Relaxed structures: amorphous Sb32Ga20Ge10Te38

A learned potential made each cell by melting and quenching, and DFT then relaxed it at 0 K.

A cell of the glass, with its volume free (20 Ga, 10 Ge, 32 Sb and 38 Te atoms), relaxed in r2SCAN+rVV10:
100
Lattice="14.6514 0 0 0 14.6514 0 0 0 14.6514" pbc="T T T"
Ge 8.96 9.285 0.138
Sb 5.273 6.784 0.631
Te 2.111 5.89 0.69
Sb 6.723 10.61 0.735
Te 8.185 6.89 0.916
Sb 7.983 13.198 1.016
Te 7.229 2.673 1.284
Sb 13.387 9.859 1.504
Te 2.992 9.666 2.034
Ga 10.671 9.952 1.978
Te 10.917 5 2.116
Te 10.455 12.643 2.309
Te 13.202 1.091 2.381
Te 2.501 14.376 2.39
Sb 4.548 2.689 2.617
Ga 1.794 7.34 2.811
Ga 5.183 5.293 2.911
Sb 13.55 3.86 2.964
Ga 8.741 3.864 3.106
Ga 7.594 7.786 3.326
Sb 5.772 9.797 3.334
Te 13.987 7.348 3.621
Ga 0.73 0.987 3.807
Te 6.262 13.684 3.827
Te 14.364 11.79 3.888
Te 1.768 3.453 4.021
Te 9.375 1.535 4.09
Ga 2.332 11.174 4.092
Te 9.666 9.087 4.274
Ge 3.728 13.182 4.379
Te 3.699 6.793 4.53
Te 7.289 5.48 4.624
Ga 14.365 9.46 5.137
Sb 9.196 12.373 5.333
Ga 12.631 3.403 5.477
Ga 7.274 0.904 5.561
Sb 4.873 2.066 5.636
Sb 11.919 0.866 5.875
Te 2.179 9.515 6.178
Te 0.209 0.367 6.374
Te 11.323 5.286 6.581
Sb 0.565 3.288 6.715
Te 6.886 11.099 6.735
Sb 3.508 14.417 6.708
Sb 11.792 12.159 6.761
Te 12.44 9.279 6.949
Ga 3.413 5.962 7.065
Te 0.826 6.353 7.345
Te 5.353 7.661 7.538
Sb 8.515 14.35 7.56
Te 3.661 3.443 7.844
Sb 1.262 11.562 7.97
Ga 5.256 12.819 8.03
Ge 10.559 1.37 8.139
Te 7.418 3.927 8.292
Ga 10.03 3.813 8.352
Te 9.353 7.94 8.483
Ga 7.23 6.449 8.88
Ga 8.21 10.255 8.864
Sb 14.287 9.401 9.182
Ge 3.67 11.347 9.216
Sb 10.299 12.073 9.232
Te 0.296 3.082 9.778
Ga 0.205 5.695 9.834
Sb 6.531 14.225 9.97
Te 14.024 13.187 10.117
Ge 10.819 0.053 10.249
Sb 4.429 8.994 10.282
Te 12.513 6.669 10.422
Ge 12.518 11.05 10.385
Ge 11.162 4.412 10.474
Sb 2.115 0.287 10.684
Ge 6.825 10.142 10.859
Sb 4.69 1.639 10.981
Ge 3.073 12.57 11.235
Ga 12.845 2.824 11.327
Te 1.939 6.548 11.543
Te 6.538 6.685 11.5
Sb 8.86 0.789 12.02
Sb 7.213 3.918 11.996
Sb 1.134 10.925 11.953
Ge 6.613 12.32 11.955
Sb 8.839 8.644 12.063
Sb 12.792 0.268 12.204
Te 9.772 5.133 12.634
Sb 11.633 10.295 12.78
Te 3.52 9.533 13.049
Sb 9.057 12.707 12.989
Sb 1.023 0.566 13.342
Ga 0.24 6.368 13.47
Sb 4.389 12.264 13.542
Te 5.09 0.769 13.64
Te 13.759 3.893 13.667
Te 12.717 7.857 14.03
Te 10.631 1.258 14.332
Ga 5.959 4.407 14.308
Sb 1.01 12.542 14.315
Te 3.567 3.072 14.381
Ga 11.207 3.807 14.426
Sb 12.742 12.289 14.624

A cell of the glass, with its volume free (20 Ga, 10 Ge, 32 Sb and 38 Te atoms), relaxed in r2SCAN+rVV10:
100
Lattice="14.6674 0 0 0 14.6674 0 0 0 14.6674" pbc="T T T"
Sb 5.419 5.645 0.057
Ga 5.212 1.854 0.186
Sb 12.648 4.067 0.197
Te 1.325 7.276 0.182
Sb 3.001 11.305 0.152
Sb 6.356 8.339 0.435
Sb 8.431 14.141 0.48
Te 0.832 3.495 0.836
Ga 0.791 0.845 1.136
Te 8.305 11.424 1.256
Ge 4.357 9.533 1.705
Te 0.619 11.027 1.699
Te 5.878 14.452 1.691
Sb 4.54 3.729 1.937
Te 10.774 8.549 1.887
Te 13.125 0.213 2.124
Sb 8.965 2.38 2.218
Sb 10.43 4.879 2.266
Ga 8.227 7.957 2.428
Sb 2.994 7.397 2.512
Te 2.711 0.084 2.702
Te 13.851 6.62 2.988
Ge 6.847 3.71 3.223
Ga 0.062 4.11 3.423
Sb 5.509 11.235 3.448
Ga 1.297 12.699 3.51
Ga 7.533 5.995 3.74
Ge 9.264 11.674 3.779
Ga 13.582 2.021 4.122
Sb 11.871 11.137 4.11
Sb 1.017 8.427 4.365
Sb 7.712 9.617 4.511
Sb 7.809 13.771 4.725
Te 2.33 4.231 4.835
Te 5.136 7.057 4.767
Sb 9.21 1.655 5.022
Te 3.244 10.917 5.049
Ga 12.357 6.63 5.146
Sb 10.698 4.607 5.263
Ge 11.809 0.973 5.528
Sb 1.218 1.346 5.483
Ga 6.539 2.763 5.459
Ge 11.553 8.936 5.717
Te 4.888 0.821 5.821
Te 0.337 13.112 5.911
Ge 8.648 6.058 5.971
Ga 1.717 6.529 6.147
Sb 12.114 13.055 6.381
Te 14.069 5.463 6.943
Sb 9.129 8.533 6.96
Te 8.896 12.756 7.141
Sb 6.568 4.786 7.235
Sb 5.611 7.865 7.414
Te 13.51 9.544 7.394
Ge 4.376 10.342 7.408
Te 12.142 2.48 7.727
Sb 0.592 2.376 8.136
Ga 4.155 1.332 8.237
Sb 2.966 7.148 8.496
Ga 13.268 7.267 8.648
Te 2.171 9.906 8.688
Te 5.574 12.353 8.701
Te 3.491 3.888 8.777
Ga 8.874 14.617 9.033
Te 2.059 0.045 9.181
Sb 8.283 3.663 9.208
Te 10.811 6.612 9.436
Ga 10.993 1.091 9.623
Te 6.552 1.29 9.695
Te 11.1 10.579 9.762
Te 13.017 14.117 10.437
Sb 8.083 10.497 10.458
Te 0.378 6.863 10.556
Te 6.969 5.53 10.892
Sb 3.927 12.278 10.943
Ge 4.703 3.844 11.181
Sb 8.825 13.096 11.24
Ga 11.11 8.438 11.328
Te 0.123 3.209 11.411
Sb 0.058 9.469 11.605
Te 10.579 2.715 11.696
Ga 11.342 12.418 11.668
Te 4.152 8.154 11.846
Ga 5.071 14.609 11.75
Sb 12.56 4.882 11.933
Ge 13.794 1.02 12.464
Te 8.903 8.904 12.714
Sb 3.466 1.755 12.769
Sb 3.301 5.656 12.755
Te 5.854 11.142 12.791
Ge 6.93 13.567 13.008
Te 12.835 8.226 13.301
Ga 2.167 9.247 13.303
Ga 7.563 4.75 13.391
Te 1.272 14.404 13.413
Te 7.475 2.167 13.503
Te 9.879 5.72 14.04
Te 12.161 12.041 14.051
Sb 11.745 1.365 14.234
Ga 10.348 10.233 14.615

A cell of the glass, with its volume free (20 Ga, 10 Ge, 32 Sb and 38 Te atoms), relaxed in r2SCAN+rVV10:
100
Lattice="14.5998 0 0 0 14.5998 0 0 0 14.5998" pbc="T T T"
Sb 11.013 0.673 0.061
Te 10.167 3.408 0.119
Te 0.672 9.884 0.074
Te 5.14 8.595 0.208
Sb 8.592 10.428 0.327
Ga 4.9 11.218 0.346
Sb 11.448 10.593 0.822
Sb 8.817 13.781 1.107
Sb 14.241 14.011 1.256
Ge 12.984 5.155 1.549
Sb 8.56 6.521 1.508
Ge 11.27 7.001 1.479
Te 6.404 2.366 1.68
Te 1.819 2.492 1.811
Ga 2.152 5.088 2.002
Te 5.569 12.584 2.591
Sb 12.922 2.696 2.703
Te 0.185 6.57 2.736
Ge 8.498 1.125 2.89
Te 4.646 5.532 2.884
Ge 10.256 2.866 3.11
Te 11.692 13.06 3.205
Sb 7.921 8.721 3.304
Te 2.777 9.323 3.287
Ge 1.169 13.312 3.335
Sb 11.217 8.945 3.372
Ga 9.185 4.994 3.535
Ga 5.259 8.154 3.528
Ga 3.201 11.994 3.671
Ge 1.728 1.066 4.032
Te 13.922 9.666 4.214
Sb 7.678 11.932 4.586
Ga 13.805 12.408 4.587
Te 4.356 1.478 4.658
Te 10.994 6.39 5.071
Sb 7.847 0.218 5.329
Ge 4.541 4.379 5.405
Sb 13.349 3.59 5.5
Te 7.419 4.579 5.534
Ga 2.684 8.291 5.755
Sb 14.491 1.03 5.943
Sb 8.382 7.295 5.877
Sb 10.709 14.406 5.934
Te 10.661 2.654 5.977
Te 1.858 5.824 5.996
Te 5.272 8.483 6.285
Te 3.381 12.338 6.337
Ga 5.821 11.17 6.431
Ga 13.752 9.608 6.903
Te 9.768 10.113 6.88
Ga 3.948 0.305 6.984
Te 13.638 12.254 7.288
Te 1.616 9.295 7.955
Te 2.276 2.075 8.062
Sb 11.969 8.121 8.25
Ga 12.729 4.151 8.379
Sb 10.277 5.309 8.403
Ga 1.607 6.662 8.465
Ga 11.288 11.771 8.504
Te 9.802 13.854 8.691
Te 5.898 0.269 8.788
Sb 13.047 1.563 9.009
Te 6.319 11.206 9.01
Ga 8.352 9.554 9.098
Te 7.153 7.094 9.16
Te 8.635 3.149 9.391
Sb 4.787 2.816 9.594
Te 13.91 6.211 9.638
Ge 4.82 8.483 9.858
Te 2.224 12.912 9.977
Te 3.38 5.955 10.235
Sb 12.222 10.108 10.366
Sb 0.672 2.208 10.716
Ga 8.034 5.248 10.937
Ga 4.52 13.977 10.953
Sb 11.389 2.757 11.082
Ge 9.666 9.946 11.119
Te 10.525 6.066 11.235
Sb 3.003 10.622 11.462
Ga 0.765 14.325 11.714
Sb 10.378 0.157 11.908
Sb 0.85 8.789 12.044
Te 13.126 12.954 11.975
Te 7.696 1.284 12.128
Te 4.026 1.743 12.116
Sb 6.298 8.915 12.231
Sb 6.012 12 12.468
Sb 8.912 12.068 12.598
Ge 3.116 7.269 12.685
Te 6.317 5.124 12.879
Sb 9.253 8.187 13.059
Te 13.557 2.449 13.169
Sb 13.797 5.267 13.537
Te 2.006 5.027 13.867
Sb 12.067 8.263 13.866
Ga 2.665 11.584 13.991
Ga 7.651 3.228 14.05
Te 2.02 14.146 14.063
Sb 6.382 0.021 14.361
Ga 13.538 11.939 14.386

A cell of the glass, with its volume free (20 Ga, 10 Ge, 32 Sb and 38 Te atoms), relaxed in r2SCAN+rVV10:
100
Lattice="14.7083 0 0 0 14.7083 0 0 0 14.7083" pbc="T T T"
Ga 6.652 5.06 0.019
Sb 4.297 10.062 0.156
Te 9.248 13.848 0.165
Ga 13.752 0.838 0.32
Sb 0.177 4.34 0.397
Ga 7.684 11.733 0.448
Sb 11.038 5.288 0.701
Ge 0.114 11.616 0.844
Te 8.4 3.327 1.1
Te 1.471 1.094 1.319
Sb 1.827 7.927 1.501
Ga 8.078 8.264 1.507
Te 5.694 6.941 1.685
Ga 13.103 10.188 1.869
Sb 6.637 0.866 2.024
Ga 12.917 3.776 2.082
Sb 1.968 13.095 2.127
Te 11.942 1.281 2.202
Sb 2.293 5.07 2.199
Ge 9.779 6.816 2.503
Sb 13.894 7.764 2.616
Sb 4.556 2.804 2.694
Te 8.095 10.633 2.748
Ga 8.51 4.849 3.42
Sb 5.267 13.045 3.439
Te 2.032 9.895 3.523
Sb 4.857 10.146 3.595
Te 11.454 11.06 3.775
Sb 5.882 5.154 3.947
Ga 10.645 8.428 4.195
Sb 14.055 1.278 4.372
Sb 0.164 13.252 4.373
Te 8.992 14.476 4.406
Te 13.192 4.589 4.576
Sb 1.201 5.282 4.849
Ge 4.084 1.712 5.107
Ge 7.389 12.445 5.167
Te 9.941 3.824 5.331
Ge 4.071 13.992 5.619
Te 8.377 8.204 5.652
Sb 13.588 10.855 5.661
Ga 8.542 1.756 5.967
Te 1.814 2.722 6.076
Te 12.423 8.022 6.115
Ga 1.859 13.297 6.406
Sb 12.158 0.569 6.493
Te 6.033 2.837 6.497
Te 4.469 7.377 6.546
Sb 4.902 10.136 6.533
Te 2.113 10.656 7.033
Ga 10.256 8.938 7.264
Te 9.915 11.657 7.365
Ge 12.417 12.679 7.411
Te 5.895 13.489 7.507
Sb 14.034 1.786 8.364
Te 0.259 6.916 8.372
Ga 6.421 1.155 8.496
Te 9.056 1.104 8.556
Te 7.669 5.205 8.601
Ga 2.865 7.103 8.554
Te 1.387 14.524 8.642
Te 11.855 4.489 8.889
Te 3.509 4.619 9.222
Te 7.097 9.527 9.302
Ga 9.528 3.529 9.589
Ga 2.574 10.956 9.615
Te 10.752 8.219 9.816
Ga 9.452 10.557 9.822
Ga 12.872 12.852 9.898
Ga 8.26 7.319 10.1
Te 12.477 0.752 10.516
Sb 3.872 13.096 10.485
Ge 5.853 4.615 10.57
Te 5.343 1.875 10.738
Te 3.075 8.608 10.709
Sb 0.127 11.286 10.746
Ge 0.132 6.461 10.96
Te 10.436 12.513 11.231
Ge 12.814 4.933 11.322
Ga 1.932 4.825 11.398
Sb 6.431 12.362 11.628
Te 1.532 2.252 11.791
Te 9.311 3.208 12.172
Sb 13.86 8.639 12.239
Sb 5.597 9.287 12.306
Sb 6.919 6.631 12.382
Sb 1.825 12.832 12.506
Sb 7.268 0.353 12.552
Sb 10.539 5.707 12.586
Sb 13.651 2.503 12.716
Te 3.239 6.017 13.347
Te 8.239 9.261 13.721
Sb 1.605 10.196 13.735
Ga 11.008 12.182 13.848
Te 13.483 13.208 13.855
Te 4.57 3.687 13.991
Ge 5.53 12.32 14.203
Sb 4.997 0.225 14.374
Te 11.427 9.745 14.63
Sb 13.435 6.821 14.686

A cell of the glass, with its volume free (20 Ga, 10 Ge, 32 Sb and 38 Te atoms), relaxed in r2SCAN+rVV10:
100
Lattice="14.7247 0 0 0 14.7247 0 0 0 14.7247" pbc="T T T"
Te 14.033 5.875 0.408
Sb 9.849 1.824 0.522
Te 2.325 2.976 0.714
Sb 3.383 13.359 0.694
Sb 6.602 6.651 0.808
Ga 7.334 4.159 1.263
Te 13.027 1.635 1.396
Ge 3.845 9.896 1.376
Te 3.319 7.223 1.468
Ga 12.434 10.082 1.808
Te 0.375 10.189 1.831
Te 9.812 4.117 2.158
Te 8.213 14.702 2.223
Te 11.499 7.839 2.743
Sb 8.582 9.887 2.712
Te 11.852 12.525 2.67
Sb 0.771 13.053 2.71
Sb 4.247 0.14 3.03
Sb 1.66 1.443 3.076
Te 5.79 10.419 3.213
Ga 9.298 12.461 3.172
Te 5.87 3.093 3.333
Sb 0.496 5.563 3.493
Sb 12.916 3.956 4.126
Te 3.129 12.548 4.331
Ga 7.596 1.259 4.48
Te 8.005 6.908 4.815
Ga 5.841 8.464 4.958
Sb 2.04 3.63 5.16
Ga 6.166 4.959 5.177
Te 4.021 6.582 5.34
Ga 14.534 7.464 5.283
Te 1.227 9.834 5.418
Sb 14.18 13.801 5.396
Sb 12.011 8.194 5.507
Ge 8.706 12.692 5.587
Te 9.402 2.701 5.73
Sb 11.44 5.471 6.083
Te 6.529 14.117 6.052
Te 9.016 10.188 6.333
Sb 14.299 2.713 6.357
Sb 13.552 11.133 6.358
Ge 1.944 13.652 6.452
Te 5.433 10.047 7.039
Te 10.652 13.813 7.002
Sb 1.083 6.053 7.074
Te 3.209 1.12 7.162
Sb 6.876 3.912 7.499
Ga 2.796 9.895 7.556
Sb 8.251 6.481 7.781
Ga 9.712 1.391 7.996
Ge 4.408 6.701 8.109
Sb 13.533 4.84 8.235
Sb 13.806 0.139 8.451
Ge 6.317 8.142 8.737
Te 2.413 12.267 8.654
Ga 10.054 10.134 8.822
Te 4.404 4.279 8.927
Te 12.231 8.637 9.031
Sb 11.973 2.22 9.111
Te 2.221 7.818 9.124
Sb 14.279 10.679 9.191
Ge 10.45 12.513 9.292
Sb 1.713 0.955 9.625
Te 7.838 1.304 9.919
Te 6.396 12.419 9.974
Sb 0.99 3.648 10.242
Sb 12.823 12.896 10.39
Ga 6.487 9.801 10.7
Ga 8.717 13.606 10.689
Sb 7.317 5.482 10.905
Te 11.558 6.076 11.287
Sb 9.034 9.646 11.26
Ge 12.048 1.721 11.679
Te 4.445 1.175 11.822
Ga 8.376 3.203 11.874
Ge 9.144 7.096 11.97
Ga 4.88 13.305 11.961
Sb 4.317 9.311 12.103
Te 2.754 11.8 12.104
Ge 14.328 2.467 12.182
Te 0.661 8.508 12.434
Te 3.093 5.025 12.56
Te 0.683 0.062 12.661
Ga 11.783 14.188 12.683
Sb 10.809 3.699 12.906
Sb 5.492 6.571 12.863
Ga 13.048 7.456 13.175
Te 9.372 13.479 13.204
Te 12.05 9.875 13.833
Ga 2.928 0.81 13.934
Ge 14.686 10.835 13.872
Te 7.092 2.272 14.076
Ga 1.752 6.716 14.14
Ga 5.605 10.124 14.333
Te 6.018 12.858 14.33
Ga 14.448 3.264 14.509
Te 8.406 9.959 14.569
Sb 9.303 7.213 14.651
Sb 13.541 13.887 14.673

A cell of the glass, with its volume free (20 Ga, 10 Ge, 32 Sb and 38 Te atoms), relaxed in r2SCAN+rVV10:
100
Lattice="14.7553 0 0 0 14.7553 0 0 0 14.7553" pbc="T T T"
Sb 12.438 12.687 0.001
Ge 11.825 2.222 0.061
Te 6.166 3.369 0.087
Sb 4.034 13.854 0.084
Ge 10.435 4.329 0.348
Te 0.579 4.554 0.329
Te 9.628 9.288 0.755
Sb 7.979 13.333 1.026
Ga 0.127 2.006 1.127
Ga 4.829 5.318 1.139
Sb 2.798 8.597 1.181
Ga 13.701 6.418 1.267
Sb 14.456 8.992 1.491
Te 2.823 1.24 1.809
Sb 10.367 11.798 1.755
Te 5.721 7.512 2.385
Te 11.198 1.073 2.634
Ge 10.395 5.436 2.588
Te 3.027 11.286 2.774
Sb 0.398 12.38 2.813
Ga 10.299 7.943 2.937
Te 6.65 1.143 3.004
Ga 13.471 2.42 3.109
Te 6.599 11.676 3.145
Te 3.46 4.227 3.205
Te 12.894 5.099 3.546
Ga 1.664 14.543 3.753
Ga 9.043 1.796 4.013
Te 1.636 7.52 4.014
Te 8.63 4.399 4.222
Ga 4.111 6.573 4.246
Sb 12.332 9.038 4.346
Sb 11.152 11.682 4.492
Ga 6.034 13.893 4.588
Ge 5.537 3.169 4.739
Te 8.34 8.246 4.785
Ga 8.553 10.883 4.77
Ga 2.159 9.897 4.894
Ge 3.645 14.027 5.094
Te 14.492 1.041 5.234
Te 0.465 11.535 5.988
Te 9.76 0.328 6.095
Ge 10.565 8.504 6.297
Te 3.91 1.559 6.485
Te 5.299 5.83 6.465
Te 4.246 9.812 6.511
Sb 11.725 3.723 6.598
Ga 7.421 14.013 6.607
Te 0.928 4.96 6.706
Ga 3.01 12.348 6.755
Ga 1.401 2.325 6.874
Te 7.56 11.382 7.208
Sb 10.275 6.093 7.379
Sb 7.964 3.002 7.695
Ga 3.181 5.626 7.995
Ga 9.857 10.222 8.009
Te 11.346 12.346 8.389
Sb 7.534 7.328 8.583
Sb 10.506 2.199 8.742
Sb 13.621 4.368 8.729
Sb 3.074 8.295 8.729
Te 6.579 0.701 8.79
Te 13.593 8.737 8.938
Ge 3.369 12.59 9.174
Te 0.537 1.535 9.312
Sb 1.426 10.65 9.503
Sb 11.907 6.563 9.679
Te 3.98 3.99 9.795
Te 7.42 4.802 9.932
Sb 5.654 11.579 10.154
Sb 5.47 8.424 10.313
Te 9.377 8.859 10.254
Ge 8.66 14.625 10.35
Sb 12.197 10.743 10.499
Ga 1.69 3.483 10.798
Te 14.294 12.664 10.948
Sb 2.409 14.339 10.884
Sb 10.24 4.139 10.972
Te 0.586 5.845 11.145
Ge 6.839 13.492 11.753
Te 12.625 2.675 11.94
Te 8.337 2.05 12.028
Sb 2.06 9.389 12.011
Sb 4.778 0.498 12.391
Sb 3.934 11.486 12.469
Sb 10.611 13.111 12.538
Ga 13.763 4.812 12.939
Ga 5.429 7.66 12.941
Ge 0.39 11.226 13.034
Te 2.308 2.364 13.09
Te 7.968 7.1 13.235
Sb 8.143 11.699 13.338
Sb 0.004 0.713 13.522
Te 3.395 6.294 13.881
Sb 12.989 9.97 13.948
Te 11.84 6.329 14.002
Sb 9.709 0.648 14.068
Ga 8.166 4.805 14.296
Te 5.264 9.924 14.427
Sb 1.248 13.157 14.722
